Relaxed structures from a DFT study of Ti on Rh's site at the 1/2⟨110⟩ edge dislocation in Rh (Fm-3m)

They can include metastable forms and reference structures, such as a clean host or a free molecule. Learned potentials proposed many of the starting structures, and made any amorphous part.

The defect in the dipole's cell (Rh743Ti), relaxed in PBEsol with the first 504 atoms held:
744
Lattice="41.6992 0 0 0.0692 26.1953 2.3156 0 0 9.2623" pbc="T T T"
Rh 36.153 1.019 0.745
Rh 14 1.176 0.719
Rh 38.925 1.153 0.724
Rh 0.006 1.285 0.7
Rh 11.214 1.309 0.691
Rh 2.791 1.379 0.671
Rh 5.601 1.407 0.656
Rh 8.422 1.389 0.664
Rh 22.491 7.32 0.716
Rh 25.157 7.276 0.715
Rh 27.825 7.275 0.715
Rh 30.493 7.317 0.715
Rh 19.832 7.403 0.717
Rh 33.156 7.396 0.716
Rh 17.188 7.516 0.725
Rh 35.806 7.503 0.72
Rh 38.43 7.634 0.739
Rh 27.861 0.737 0.801
Rh 30.628 0.792 0.788
Rh 33.389 0.894 0.767
Rh 14.578 7.658 0.751
Rh 12.017 7.824 0.811
Rh 41.007 7.792 0.788
Rh 1.848 7.905 0.868
Rh 4.384 7.889 0.949
Rh 9.481 7.899 0.9
Rh 6.939 7.875 0.963
Rh 7.033 3.547 1.344
Rh 12.718 3.399 1.441
Rh 1.308 3.503 1.411
Rh 9.903 3.521 1.391
Rh 4.162 3.551 1.354
Rh 23.738 2.932 1.529
Rh 26.478 2.904 1.532
Rh 29.216 2.93 1.529
Rh 20.998 3.008 1.517
Rh 31.953 3.004 1.519
Rh 18.252 3.119 1.499
Rh 34.696 3.109 1.502
Rh 37.447 3.234 1.481
Rh 15.493 3.253 1.474
Rh 40.213 3.371 1.452
Rh 29.138 9.481 1.477
Rh 31.776 9.541 1.483
Rh 34.407 9.638 1.492
Rh 37.022 9.764 1.509
Rh 13.395 9.936 1.548
Rh 39.62 9.91 1.537
Rh 34.248 16.243 1.51
Rh 36.844 16.389 1.54
Rh 0.509 10.043 1.577
Rh 3.093 10.103 1.615
Rh 5.663 10.103 1.632
Rh 8.229 10.099 1.623
Rh 10.809 10.058 1.59
Rh 39.457 16.518 1.558
Rh 0.388 16.619 1.567
Rh 3.026 16.684 1.574
Rh 5.665 16.708 1.577
Rh 8.304 16.691 1.575
Rh 5.607 5.671 1.94
Rh 2.731 5.662 2.002
Rh 8.459 5.662 1.965
Rh 11.401 5.601 2.108
Rh 16.992 5.339 2.244
Rh 35.967 5.327 2.25
Rh 14.24 5.472 2.208
Rh 38.702 5.452 2.223
Rh 41.498 5.583 2.156
Rh 30.432 11.698 2.241
Rh 7.062 25.436 2.25
Rh 22.426 5.138 2.272
Rh 25.132 5.09 2.277
Rh 27.836 5.09 2.277
Rh 30.541 5.136 2.273
Rh 19.714 5.225 2.262
Rh 33.25 5.219 2.264
Rh 33.052 11.78 2.257
Rh 35.662 11.901 2.276
Rh 38.263 12.043 2.299
Rh 12.157 12.201 2.336
Rh 40.862 12.181 2.328
Rh 32.866 18.359 2.256
Rh 35.438 18.519 2.309
Rh 38.056 18.652 2.33
Rh 1.667 18.846 2.336
Rh 40.704 18.763 2.335
Rh 4.334 18.893 2.336
Rh 7.002 18.897 2.336
Rh 9.669 18.858 2.336
Rh 34.92 25 2.33
Rh 37.693 25.135 2.309
Rh 12.598 25.284 2.283
Rh 40.458 25.262 2.287
Rh 1.52 25.368 2.266
Rh 4.286 25.429 2.251
Rh 9.834 25.385 2.261
Rh 1.765 12.274 2.36
Rh 4.365 12.309 2.383
Rh 6.959 12.308 2.386
Rh 9.555 12.281 2.368
Rh 32.139 24.871 2.355
Rh 15.391 1.105 3.046
Rh 37.538 1.086 3.05
Rh 12.607 1.247 3.021
Rh 40.314 1.221 3.028
Rh 1.398 1.339 3
Rh 4.191 1.401 2.976
Rh 7.014 1.404 2.972
Rh 9.82 1.358 2.991
Rh 23.824 7.293 3.031
Rh 26.491 7.27 3.03
Rh 29.16 7.291 3.031
Rh 21.16 7.357 3.032
Rh 31.826 7.352 3.031
Rh 34.484 7.447 3.033
Rh 18.507 7.456 3.035
Rh 15.878 7.583 3.05
Rh 37.122 7.566 3.042
Rh 31.704 13.924 3.019
Rh 34.305 14.039 3.05
Rh 29.246 0.758 3.112
Rh 32.009 0.839 3.093
Rh 34.77 0.955 3.071
Rh 13.291 7.742 3.093
Rh 39.725 7.71 3.074
Rh 0.58 7.864 3.14
Rh 36.904 14.182 3.078
Rh 39.507 14.319 3.099
Rh 0.423 14.427 3.116
Rh 10.9 14.44 3.12
Rh 3.044 14.491 3.131
Rh 5.663 14.512 3.139
Rh 8.281 14.496 3.134
Rh 36.52 20.767 3.131
Rh 39.245 20.887 3.111
Rh 0.26 20.987 3.099
Rh 2.967 21.057 3.092
Rh 5.671 21.086 3.089
Rh 8.376 21.067 3.091
Rh 3.115 7.908 3.229
Rh 10.748 7.88 3.169
Rh 33.753 20.635 3.176
Rh 5.66 7.875 3.282
Rh 8.213 7.888 3.255
Rh 2.727 3.541 3.696
Rh 5.598 3.55 3.658
Rh 8.47 3.543 3.677
Rh 11.318 3.47 3.736
Rh 25.108 2.911 3.847
Rh 27.847 2.91 3.847
Rh 22.369 2.965 3.84
Rh 30.584 2.962 3.841
Rh 19.627 3.06 3.824
Rh 33.324 3.054 3.827
Rh 16.875 3.184 3.803
Rh 36.07 3.17 3.808
Rh 14.108 3.325 3.774
Rh 38.828 3.302 3.783
Rh 41.604 3.441 3.75
Rh 27.818 9.467 3.79
Rh 30.457 9.506 3.795
Rh 33.093 9.586 3.803
Rh 35.717 9.698 3.815
Rh 38.323 9.835 3.837
Rh 14.689 9.859 3.846
Rh 32.954 16.171 3.806
Rh 35.545 16.317 3.842
Rh 1.567 23.199 3.843
Rh 9.782 23.215 3.841
Rh 4.304 23.256 3.836
Rh 7.043 23.263 3.835
Rh 12.102 10.006 3.884
Rh 40.914 9.983 3.872
Rh 1.802 10.084 3.913
Rh 4.38 10.106 3.942
Rh 6.945 10.101 3.946
Rh 9.517 10.087 3.924
Rh 38.149 16.457 3.866
Rh 40.77 16.573 3.879
Rh 1.706 16.656 3.886
Rh 4.346 16.701 3.892
Rh 6.985 16.704 3.892
Rh 9.623 16.667 3.887
Rh 32.239 22.713 3.938
Rh 35.018 22.852 3.903
Rh 37.778 22.985 3.877
Rh 40.526 23.104 3.858
Rh 9.921 5.642 4.338
Rh 4.181 5.672 4.271
Rh 7.027 5.668 4.258
Rh 1.252 5.631 4.398
Rh 15.623 5.404 4.545
Rh 12.839 5.542 4.488
Rh 40.089 5.519 4.515
Rh 23.779 5.109 4.591
Rh 26.484 5.084 4.593
Rh 29.188 5.107 4.591
Rh 21.071 5.178 4.583
Rh 31.895 5.173 4.585
Rh 18.355 5.279 4.57
Rh 34.607 5.27 4.573
Rh 37.33 5.388 4.554
Rh 31.743 11.733 4.564
Rh 34.359 11.836 4.581
Rh 36.964 11.971 4.602
Rh 39.562 12.115 4.629
Rh 34.145 18.441 4.602
Rh 36.742 18.589 4.638
Rh 39.378 18.711 4.65
Rh 36.308 25.068 4.635
Rh 39.076 25.2 4.614
Rh 0.14 25.319 4.592
Rh 11.216 25.34 4.587
Rh 2.901 25.405 4.573
Rh 5.673 25.44 4.565
Rh 8.449 25.417 4.569
Rh 0.464 12.235 4.659
Rh 10.856 12.248 4.668
Rh 3.066 12.298 4.689
Rh 5.662 12.311 4.703
Rh 8.256 12.3 4.695
Rh 0.334 18.808 4.651
Rh 3 18.874 4.652
Rh 5.669 18.9 4.652
Rh 8.336 18.883 4.652
Rh 30.748 24.82 4.686
Rh 33.53 24.933 4.658
Rh 0.006 1.285 5.331
Rh 11.214 1.309 5.322
Rh 2.791 1.379 5.302
Rh 5.601 1.407 5.287
Rh 8.422 1.389 5.295
Rh 22.491 7.32 5.347
Rh 25.157 7.276 5.346
Rh 27.825 7.275 5.346
Rh 30.493 7.317 5.347
Rh 19.832 7.403 5.348
Rh 33.156 7.396 5.347
Rh 27.861 0.737 5.432
Rh 30.628 0.792 5.419
Rh 33.389 0.894 5.398
Rh 36.153 1.019 5.376
Rh 14 1.176 5.35
Rh 38.925 1.153 5.355
Rh 17.188 7.516 5.356
Rh 35.806 7.503 5.351
Rh 38.43 7.634 5.37
Rh 14.578 7.658 5.382
Rh 12.017 7.824 5.443
Rh 41.007 7.792 5.419
Rh 33.005 13.975 5.351
Rh 35.604 14.11 5.38
Rh 38.204 14.253 5.405
Rh 40.813 14.378 5.423
Rh 1.733 14.465 5.44
Rh 9.59 14.474 5.443
Rh 37.885 20.829 5.435
Rh 40.603 20.94 5.42
Rh 1.614 21.026 5.41
Rh 9.729 21.04 5.409
Rh 4.32 21.077 5.406
Rh 7.023 21.083 5.405
Rh 1.848 7.905 5.5
Rh 9.481 7.899 5.531
Rh 4.354 14.506 5.452
Rh 6.972 14.509 5.454
Rh 32.336 20.574 5.542
Rh 35.145 20.702 5.464
Rh 4.384 7.889 5.58
Rh 6.939 7.875 5.594
Rh 1.308 3.503 6.042
Rh 7.033 3.547 5.975
Rh 9.903 3.521 6.022
Rh 4.162 3.551 5.985
Rh 20.998 3.008 6.148
Rh 18.252 3.119 6.13
Rh 34.696 3.109 6.133
Rh 37.447 3.234 6.112
Rh 15.493 3.252 6.105
Rh 12.718 3.399 6.072
Rh 40.213 3.371 6.083
Rh 29.138 9.481 6.108
Rh 31.776 9.541 6.114
Rh 34.407 9.638 6.123
Rh 37.022 9.764 6.14
Rh 34.248 16.243 6.141
Rh 5.673 23.266 6.15
Rh 23.738 2.932 6.16
Rh 26.478 2.904 6.163
Rh 29.216 2.93 6.161
Rh 31.953 3.004 6.15
Rh 13.395 9.936 6.179
Rh 39.62 9.91 6.169
Rh 0.509 10.043 6.208
Rh 3.093 10.103 6.246
Rh 10.809 10.058 6.221
Rh 36.844 16.389 6.171
Rh 39.457 16.518 6.189
Rh 0.388 16.619 6.198
Rh 3.026 16.684 6.205
Rh 5.665 16.708 6.208
Rh 8.304 16.691 6.206
Rh 33.633 22.782 6.235
Rh 36.4 22.92 6.205
Rh 39.153 23.047 6.183
Rh 0.198 23.155 6.166
Rh 2.935 23.233 6.154
Rh 8.413 23.245 6.153
Rh 11.152 23.174 6.163
Rh 5.663 10.103 6.263
Rh 8.229 10.099 6.254
Rh 2.731 5.662 6.633
Rh 5.607 5.671 6.571
Rh 8.459 5.662 6.597
Rh 11.401 5.601 6.739
Rh 14.24 5.472 6.839
Rh 41.498 5.583 6.787
Rh 22.426 5.138 6.903
Rh 25.132 5.09 6.908
Rh 27.836 5.09 6.908
Rh 30.541 5.136 6.904
Rh 19.714 5.225 6.893
Rh 33.25 5.219 6.895
Rh 16.992 5.339 6.875
Rh 35.967 5.327 6.881
Rh 38.702 5.452 6.854
Rh 30.432 11.698 6.872
Rh 33.052 11.78 6.888
Rh 35.662 11.901 6.907
Rh 38.263 12.043 6.93
Rh 32.866 18.359 6.887
Rh 35.438 18.519 6.94
Rh 37.693 25.135 6.94
Rh 12.598 25.284 6.914
Rh 40.458 25.262 6.919
Rh 1.52 25.368 6.897
Rh 4.286 25.429 6.883
Rh 7.062 25.436 6.881
Rh 9.834 25.385 6.892
Rh 12.157 12.201 6.967
Rh 40.862 12.181 6.959
Rh 1.765 12.274 6.991
Rh 4.365 12.309 7.014
Rh 6.959 12.308 7.017
Rh 9.555 12.281 6.999
Rh 38.056 18.652 6.961
Rh 1.667 18.846 6.967
Rh 40.704 18.763 6.967
Rh 4.334 18.893 6.967
Rh 7.002 18.897 6.967
Rh 9.669 18.858 6.967
Rh 32.139 24.871 6.986
Rh 34.92 25 6.961
Rh 1.398 1.339 7.631
Rh 4.191 1.401 7.607
Rh 7.014 1.404 7.603
Rh 9.82 1.358 7.622
Rh 31.704 13.924 7.65
Rh 29.246 0.758 7.742
Rh 32.009 0.839 7.724
Rh 34.77 0.955 7.702
Rh 15.391 1.105 7.677
Rh 37.538 1.086 7.681
Rh 12.607 1.247 7.652
Rh 40.314 1.221 7.659
Rh 23.824 7.293 7.662
Rh 26.491 7.27 7.661
Rh 29.16 7.291 7.662
Rh 21.16 7.357 7.663
Rh 31.826 7.352 7.662
Rh 34.484 7.447 7.663
Rh 18.507 7.456 7.666
Rh 15.878 7.583 7.681
Rh 37.122 7.566 7.673
Rh 13.291 7.742 7.723
Rh 39.725 7.71 7.705
Rh 34.305 14.039 7.682
Rh 36.904 14.182 7.709
Rh 39.507 14.319 7.73
Rh 0.423 14.427 7.747
Rh 39.245 20.887 7.742
Rh 0.26 20.987 7.73
Rh 2.967 21.057 7.723
Rh 5.671 21.086 7.721
Rh 8.376 21.067 7.722
Rh 0.58 7.864 7.771
Rh 10.748 7.88 7.8
Rh 10.9 14.44 7.751
Rh 3.044 14.491 7.762
Rh 5.663 14.512 7.77
Rh 8.281 14.496 7.765
Rh 33.753 20.635 7.808
Rh 36.52 20.767 7.763
Rh 3.115 7.909 7.86
Rh 5.66 7.875 7.913
Rh 8.213 7.888 7.885
Rh 2.727 3.541 8.327
Rh 5.598 3.55 8.288
Rh 8.47 3.543 8.308
Rh 16.874 3.183 8.434
Rh 36.07 3.17 8.439
Rh 14.108 3.325 8.405
Rh 38.828 3.302 8.414
Rh 41.604 3.441 8.381
Rh 11.318 3.469 8.366
Rh 27.818 9.467 8.421
Rh 30.457 9.506 8.426
Rh 33.093 9.586 8.434
Rh 35.717 9.698 8.446
Rh 32.954 16.171 8.437
Rh 25.108 2.911 8.478
Rh 27.847 2.91 8.478
Rh 22.369 2.965 8.471
Rh 30.584 2.962 8.472
Rh 19.627 3.06 8.455
Rh 33.324 3.054 8.457
Rh 38.323 9.835 8.468
Rh 14.689 9.859 8.477
Rh 12.102 10.006 8.515
Rh 40.914 9.983 8.503
Rh 1.802 10.084 8.544
Rh 35.545 16.317 8.473
Rh 38.149 16.457 8.497
Rh 40.77 16.573 8.51
Rh 1.706 16.656 8.517
Rh 4.346 16.701 8.523
Rh 6.985 16.704 8.523
Rh 9.623 16.667 8.518
Rh 35.018 22.852 8.534
Rh 37.778 22.985 8.508
Rh 40.526 23.104 8.489
Rh 1.567 23.199 8.474
Rh 9.782 23.215 8.472
Rh 4.304 23.256 8.467
Rh 7.043 23.263 8.466
Rh 4.38 10.106 8.573
Rh 6.945 10.101 8.577
Rh 9.517 10.087 8.555
Rh 32.239 22.713 8.569
Rh 4.181 5.672 8.902
Rh 7.027 5.668 8.889
Rh 1.251 5.631 9.029
Rh 9.921 5.642 8.969
Rh 12.839 5.542 9.119
Rh 40.089 5.519 9.145
Rh 23.779 5.109 9.221
Rh 26.484 5.084 9.224
Rh 29.188 5.107 9.222
Rh 21.071 5.178 9.214
Rh 31.895 5.173 9.216
Rh 18.355 5.279 9.201
Rh 34.607 5.27 9.204
Rh 15.623 5.404 9.176
Rh 37.33 5.388 9.185
Rh 31.743 11.733 9.195
Rh 34.359 11.836 9.212
Rh 36.964 11.971 9.233
Rh 34.145 18.441 9.233
Rh 39.076 25.2 9.245
Rh 0.14 25.319 9.223
Rh 11.216 25.34 9.218
Rh 2.901 25.405 9.204
Rh 5.673 25.44 9.196
Rh 8.449 25.417 9.2
Rh 39.562 12.115 9.259
Rh 0.464 12.235 9.29
Rh 10.856 12.248 9.299
Rh 3.066 12.298 9.32
Rh 5.662 12.311 9.334
Rh 8.256 12.3 9.326
Rh 36.742 18.589 9.269
Rh 39.378 18.711 9.28
Rh 0.334 18.808 9.282
Rh 3 18.874 9.282
Rh 5.669 18.9 9.283
Rh 8.336 18.883 9.282
Rh 30.748 24.82 9.317
Rh 33.53 24.933 9.288
Rh 36.308 25.068 9.266
Rh 33.005 13.975 9.982
Rh 35.604 14.11 10.011
Rh 38.204 14.253 10.035
Rh 1.614 21.026 10.041
Rh 9.729 21.04 10.04
Rh 4.32 21.078 10.036
Rh 7.023 21.083 10.036
Rh 40.813 14.378 10.054
Rh 1.733 14.465 10.071
Rh 4.354 14.506 10.083
Rh 6.972 14.509 10.085
Rh 9.59 14.474 10.074
Rh 35.145 20.702 10.095
Rh 37.885 20.829 10.066
Rh 40.603 20.94 10.051
Rh 32.336 20.574 10.173
Rh 36.4 22.92 10.836
Rh 39.153 23.047 10.813
Rh 0.198 23.155 10.796
Rh 2.935 23.233 10.785
Rh 8.413 23.245 10.784
Rh 11.152 23.174 10.794
Rh 5.673 23.266 10.781
Rh 33.633 22.782 10.866
Rh 16.783 1.03 0.742
Rh 25.086 0.74 0.802
Rh 22.315 0.795 0.791
Rh 19.549 0.901 0.767
Rh 23.932 16.084 1.422
Rh 29.076 16.066 1.43
Rh 21.224 9.547 1.483
Rh 23.86 9.484 1.476
Rh 26.498 9.463 1.473
Rh 18.597 9.647 1.495
Rh 15.987 9.782 1.515
Rh 21.356 16.14 1.453
Rh 31.66 16.115 1.468
Rh 18.776 16.251 1.506
Rh 16.18 16.407 1.537
Rh 13.567 16.535 1.558
Rh 10.94 16.633 1.567
Rh 22.68 18.274 2.138
Rh 25.227 18.306 2.08
Rh 27.789 18.286 2.094
Rh 22.576 11.703 2.239
Rh 25.194 11.666 2.227
Rh 27.812 11.663 2.228
Rh 30.328 18.261 2.17
Rh 19.957 11.785 2.257
Rh 17.35 11.914 2.277
Rh 14.753 12.064 2.304
Rh 20.141 18.35 2.264
Rh 17.587 18.53 2.309
Rh 14.971 18.67 2.333
Rh 12.328 18.78 2.336
Rh 18.15 25.008 2.33
Rh 15.368 25.153 2.306
Rh 23.728 24.791 2.386
Rh 26.545 24.767 2.398
Rh 29.355 24.785 2.383
Rh 20.936 24.875 2.358
Rh 21.31 13.918 3.026
Rh 23.909 13.88 2.986
Rh 26.505 13.862 2.976
Rh 29.101 13.87 2.989
Rh 18.713 14.048 3.049
Rh 26.474 0.732 3.118
Rh 20.933 0.843 3.094
Rh 23.699 0.762 3.112
Rh 18.167 0.964 3.071
Rh 16.115 14.198 3.078
Rh 13.513 14.338 3.101
Rh 16.531 20.782 3.138
Rh 13.798 20.906 3.113
Rh 11.084 21.004 3.098
Rh 19.312 20.641 3.192
Rh 22.216 20.533 3.33
Rh 30.872 20.53 3.305
Rh 25.121 20.508 3.418
Rh 27.958 20.499 3.415
Rh 25.224 16.075 3.73
Rh 27.791 16.067 3.734
Rh 22.541 9.51 3.795
Rh 25.179 9.469 3.789
Rh 19.909 9.592 3.804
Rh 17.289 9.711 3.819
Rh 22.649 16.093 3.757
Rh 30.368 16.08 3.763
Rh 20.066 16.175 3.805
Rh 17.477 16.329 3.84
Rh 14.875 16.473 3.866
Rh 12.255 16.589 3.879
Rh 20.826 22.714 3.941
Rh 18.038 22.862 3.909
Rh 15.275 23.003 3.878
Rh 12.524 23.125 3.856
Rh 23.671 22.634 3.998
Rh 26.543 22.624 4.027
Rh 29.41 22.626 3.994
Rh 23.969 18.288 4.421
Rh 26.515 18.3 4.39
Rh 29.062 18.266 4.441
Rh 23.886 11.679 4.548
Rh 26.503 11.66 4.541
Rh 29.122 11.676 4.549
Rh 21.42 18.298 4.518
Rh 31.597 18.293 4.531
Rh 21.266 11.741 4.563
Rh 18.652 11.845 4.582
Rh 16.05 11.987 4.605
Rh 13.455 12.138 4.635
Rh 18.863 18.446 4.602
Rh 16.281 18.603 4.64
Rh 13.652 18.729 4.649
Rh 16.756 25.083 4.635
Rh 13.982 25.222 4.611
Rh 10.999 18.823 4.651
Rh 22.327 24.822 4.69
Rh 25.131 24.772 4.71
Rh 27.953 24.768 4.709
Rh 19.541 24.938 4.66
Rh 22.611 13.896 5.32
Rh 25.209 13.867 5.293
Rh 27.802 13.862 5.296
Rh 30.402 13.89 5.318
Rh 25.086 0.741 5.433
Rh 22.315 0.796 5.421
Rh 19.551 0.9 5.398
Rh 16.781 1.033 5.374
Rh 20.008 13.982 5.354
Rh 17.412 14.123 5.378
Rh 14.815 14.271 5.406
Rh 12.207 14.395 5.426
Rh 15.161 20.847 5.439
Rh 12.44 20.959 5.42
Rh 17.912 20.714 5.477
Rh 20.75 20.577 5.568
Rh 23.679 20.512 5.705
Rh 26.532 20.501 5.742
Rh 29.398 20.505 5.695
Rh 26.506 16.072 6.047
Rh 21.224 9.548 6.113
Rh 23.86 9.484 6.107
Rh 26.497 9.466 6.105
Rh 18.596 9.647 6.126
Rh 15.988 9.785 6.147
Rh 21.36 16.124 6.097
Rh 23.941 16.072 6.059
Rh 29.077 16.066 6.061
Rh 31.661 16.115 6.1
Rh 18.772 16.248 6.143
Rh 16.181 16.405 6.173
Rh 13.568 16.535 6.189
Rh 10.94 16.633 6.199
Rh 19.437 22.783 6.243
Rh 16.656 22.934 6.208
Rh 13.898 23.067 6.182
Rh 25.104 22.628 6.335
Rh 27.975 22.621 6.333
Rh 22.24 22.671 6.278
Rh 30.833 22.656 6.278
Rh 25.229 18.298 6.712
Rh 27.791 18.288 6.721
Rh 22.693 18.265 6.768
Rh 30.329 18.262 6.801
Rh 22.575 11.702 6.871
Rh 25.193 11.668 6.86
Rh 27.812 11.663 6.86
Rh 19.96 11.783 6.888
Rh 17.351 11.915 6.909
Rh 14.753 12.064 6.935
Rh 20.169 18.348 6.891
Rh 17.598 18.531 6.942
Rh 15.369 25.153 6.938
Rh 14.975 18.669 6.959
Rh 12.33 18.78 6.966
Rh 23.725 24.792 7.018
Rh 26.542 24.766 7.027
Rh 29.355 24.785 7.015
Rh 20.934 24.875 6.991
Rh 18.149 25.009 6.962
Rh 23.916 13.864 7.616
Rh 26.506 13.863 7.608
Rh 29.102 13.869 7.62
Rh 26.475 0.733 7.75
Rh 20.933 0.843 7.726
Rh 23.699 0.762 7.745
Rh 18.167 0.964 7.701
Rh 21.31 13.939 7.65
Rh 18.702 14.025 7.675
Rh 16.113 14.199 7.709
Rh 13.513 14.337 7.732
Rh 13.801 20.906 7.743
Rh 11.085 21.004 7.729
Rh 19.319 20.635 7.825
Rh 16.533 20.78 7.771
Rh 30.876 20.531 7.935
Rh 22.261 20.533 7.964
Rh 27.955 20.501 8.045
Rh 25.112 20.506 8.053
Rh 22.541 9.512 8.426
Rh 25.179 9.469 8.421
Rh 19.909 9.593 8.436
Rh 22.639 16.11 8.39
Rh 25.219 16.078 8.362
Rh 27.79 16.065 8.365
Rh 30.367 16.081 8.394
Rh 20.068 16.174 8.437
Rh 17.289 9.71 8.451
Rh 17.48 16.331 8.472
Rh 14.876 16.472 8.496
Rh 12.256 16.589 8.51
Rh 18.047 22.858 8.539
Rh 15.277 23.003 8.51
Rh 12.524 23.124 8.487
Rh 23.682 22.644 8.64
Rh 29.411 22.625 8.624
Rh 20.838 22.705 8.578
Rh 26.538 22.625 8.655
Rh 26.517 18.301 9.023
Rh 23.93 18.291 9.057
Rh 29.054 18.266 9.071
Ti 21.412 18.356 9.149
Rh 21.266 11.747 9.195
Rh 23.884 11.679 9.181
Rh 26.503 11.66 9.173
Rh 29.121 11.676 9.181
Rh 18.653 11.843 9.216
Rh 16.05 11.987 9.237
Rh 31.592 18.293 9.162
Rh 18.906 18.439 9.241
Rh 13.983 25.221 9.241
Rh 13.455 12.137 9.267
Rh 16.275 18.604 9.27
Rh 13.66 18.728 9.281
Rh 11.005 18.823 9.282
Rh 22.328 24.825 9.321
Rh 25.135 24.777 9.343
Rh 27.953 24.768 9.339
Rh 19.544 24.938 9.288
Rh 16.758 25.082 9.264
Rh 22.61 13.903 9.947
Rh 25.207 13.87 9.924
Rh 27.801 13.863 9.927
Rh 30.402 13.89 9.949
Rh 20.011 13.987 9.98
Rh 17.415 14.124 10.009
Rh 14.816 14.272 10.037
Rh 12.207 14.394 10.057
Rh 17.913 20.712 10.105
Rh 15.164 20.849 10.071
Rh 12.441 20.959 10.051
Rh 20.761 20.572 10.215
Rh 23.676 20.519 10.342
Rh 29.402 20.505 10.323
Rh 26.539 20.501 10.371
Rh 26.504 16.075 10.674
Rh 16.655 22.934 10.838
Rh 13.898 23.067 10.813
Rh 22.246 22.664 10.918
Rh 30.833 22.656 10.91
Rh 19.416 22.801 10.873
Rh 25.114 22.629 10.97
Rh 27.976 22.62 10.962
